Relaxed structures: Pm-3n V3Sb(100) on Pm-3n V3Si(100)

1 cell of V3Sb(100) on 1 of V3Si(100), with [010] along [010]; the film is strained by −4.6% and −4.6% in the plane and +2.6% along its normal. The learned potential PET-MAD placed the film on the substrate, for up to three pairs of terminations. DFT then relaxed up to 6 Å on each side of the interface, with the rest of the substrate held and the rest of the film rigid, and the same atoms of each slab alone.

The interface (5 Sb, 5 Si and 30 V atoms), relaxed in r2SCAN+rVV10:
40
Lattice="4.6735 0 0 0 4.6735 0 0 0 38.4" pbc="T T F"
V 4.671 2.335 7.699
Si 4.673 0.001 8.79
V 2.336 1.22 8.841
V 2.337 3.453 8.831
V 0.002 2.338 9.836
V 1.18 0.002 11.108
V 3.498 0.002 11.108
Si 2.338 2.34 11.136
V 0.002 2.337 12.273
Si 0.002 0.001 13.436
V 2.339 1.16 13.426
V 2.339 3.516 13.425
V 0.003 2.338 14.572
Si 2.339 2.338 15.747
V 1.176 0.001 15.77
V 3.503 0.001 15.77
V 0.003 2.338 16.922
V 2.34 1.146 18.045
V 2.34 3.53 18.045
Si 0.003 0.001 18.114
V 0.003 2.338 19.257
V 1.107 0.001 20.472
V 3.572 0.001 20.473
Sb 2.34 2.338 20.541
V 0.003 2.338 21.791
Sb 0.003 0.002 23.04
V 2.34 1.218 23.054
V 2.34 3.459 23.053
V 0.003 2.338 24.317
V 1.131 0 25.573
V 3.547 0.002 25.572
Sb 2.34 2.339 25.573
V 0.004 2.34 26.822
Sb 0 0.003 27.989
V 2.338 1.23 28.145
V 2.337 3.45 28.147
V 0.004 2.341 29.372
V 1.018 0 30.437
V 3.665 0 30.44
Sb 2.341 2.337 30.835

The slab of Pm-3n V3Si(100) alone (5 Si and 15 V atoms), relaxed in r2SCAN+rVV10:
20
Lattice="4.6735 0 0 0 4.6735 0 0 0 24" pbc="T T F"
V 4.671 2.335 6.849
Si 4.673 0.001 7.94
V 2.336 1.22 7.992
V 2.337 3.453 7.981
V 0.002 2.338 8.986
V 1.18 0.002 10.258
V 3.498 0.002 10.258
Si 2.338 2.34 10.286
V 0.002 2.337 11.423
Si 0.002 0.001 12.585
V 2.339 1.165 12.594
V 2.339 3.511 12.592
V 0.002 2.338 13.767
V 1.15 0.001 14.906
V 3.528 0.001 14.906
Si 2.339 2.338 14.892
V 0.002 2.338 16.233
V 2.337 1.022 17.098
V 2.34 3.653 17.1
Si 0.002 0.001 17.252

The strained slab of Pm-3n V3Sb(100) alone (5 Sb and 15 V atoms), relaxed in r2SCAN+rVV10:
20
Lattice="4.6735 0 0 0 4.6735 0 0 0 25.6" pbc="T T F"
V 0.004 2.338 7.041
Sb 2.341 2.336 8.085
V 1.062 4.673 8.223
V 3.619 4.673 8.223
V 0.004 2.336 9.393
V 2.341 1.221 10.685
V 2.341 3.452 10.684
Sb 0.004 4.673 10.741
V 0.004 2.336 11.972
V 3.548 0 13.227
Sb 2.341 2.337 13.228
V 1.132 4.671 13.228
V 0.005 2.338 14.477
Sb 0.001 0.001 15.644
V 2.339 1.228 15.801
V 2.338 3.448 15.802
V 0.005 2.339 17.027
V 1.019 4.672 18.092
V 3.666 4.672 18.095
Sb 2.342 2.335 18.49

The interface (5 Sb, 5 Si and 30 V atoms), relaxed in r2SCAN+rVV10:
40
Lattice="4.6735 0 0 0 4.6735 0 0 0 35.84" pbc="T T F"
Si 2.333 2.335 6.567
V 1.043 4.669 6.585
V 3.626 4.669 6.587
V 4.672 2.336 7.548
V 2.332 1.154 8.836
V 2.335 3.516 8.833
Si 4.671 4.672 8.865
V 0.001 2.336 9.96
V 1.168 0 11.139
V 3.505 0 11.139
Si 2.337 2.337 11.139
V 4.673 2.337 12.299
Si 0 0 13.464
V 2.337 1.161 13.477
V 2.337 3.513 13.476
V 0.001 2.337 14.633
V 1.191 0.001 15.761
V 3.484 0.001 15.762
Si 2.338 2.337 15.824
V 0.001 2.337 16.962
V 2.338 1.23 18.181
V 2.338 3.445 18.181
Sb 0.001 0.001 18.252
V 0.001 2.337 19.505
Sb 2.338 2.337 20.744
V 1.126 0 20.763
V 3.549 0.001 20.763
V 0.001 2.337 22.012
Sb 0.001 0 23.28
V 2.338 1.209 23.282
V 2.337 3.468 23.28
V 0.002 2.338 24.51
Sb 2.339 2.336 25.744
V 1.122 4.672 25.795
V 3.555 4.673 25.794
V 0.003 2.337 27.082
V 2.338 3.375 28.249
V 2.338 1.301 28.253
Sb 0 0 28.38
V 0.003 2.335 29.4

The slab of Pm-3n V3Si(100) alone (5 Si and 15 V atoms), relaxed in r2SCAN+rVV10:
20
Lattice="4.6735 0 0 0 4.6735 0 0 0 24" pbc="T T F"
Si 2.333 2.335 6.85
V 1.043 4.669 6.869
V 3.626 4.669 6.87
V 4.672 2.336 7.832
V 2.332 1.154 9.12
V 2.335 3.516 9.117
Si 4.671 4.672 9.148
V 0.001 2.336 10.244
V 1.168 0 11.422
V 3.505 0 11.422
Si 2.337 2.337 11.422
V 0 2.336 12.577
Si 0 0 13.721
V 2.337 1.17 13.764
V 2.337 3.503 13.764
V 0 2.337 15.024
V 1.137 0 16.01
V 3.536 0 16.01
Si 2.337 2.337 16.091
V 4.673 2.336 17.169

The strained slab of Pm-3n V3Sb(100) alone (5 Sb and 15 V atoms), relaxed in r2SCAN+rVV10:
20
Lattice="4.6735 0 0 0 4.6735 0 0 0 25.6" pbc="T T F"
Sb 0.001 0.001 6.975
V 2.337 1.301 7.501
V 2.337 3.375 7.502
V 0.001 2.337 8.504
V 1.092 0 9.767
V 3.582 0 9.767
Sb 2.337 2.337 9.936
V 0.001 2.337 11.107
Sb 0 0 12.372
V 2.338 1.209 12.374
V 2.336 3.468 12.372
V 0.001 2.338 13.601
Sb 2.338 2.336 14.835
V 1.121 4.672 14.887
V 3.555 4.673 14.886
V 0.002 2.337 16.174
V 2.337 1.301 17.345
V 2.337 3.375 17.34
Sb 4.673 0 17.471
V 0.002 2.335 18.491
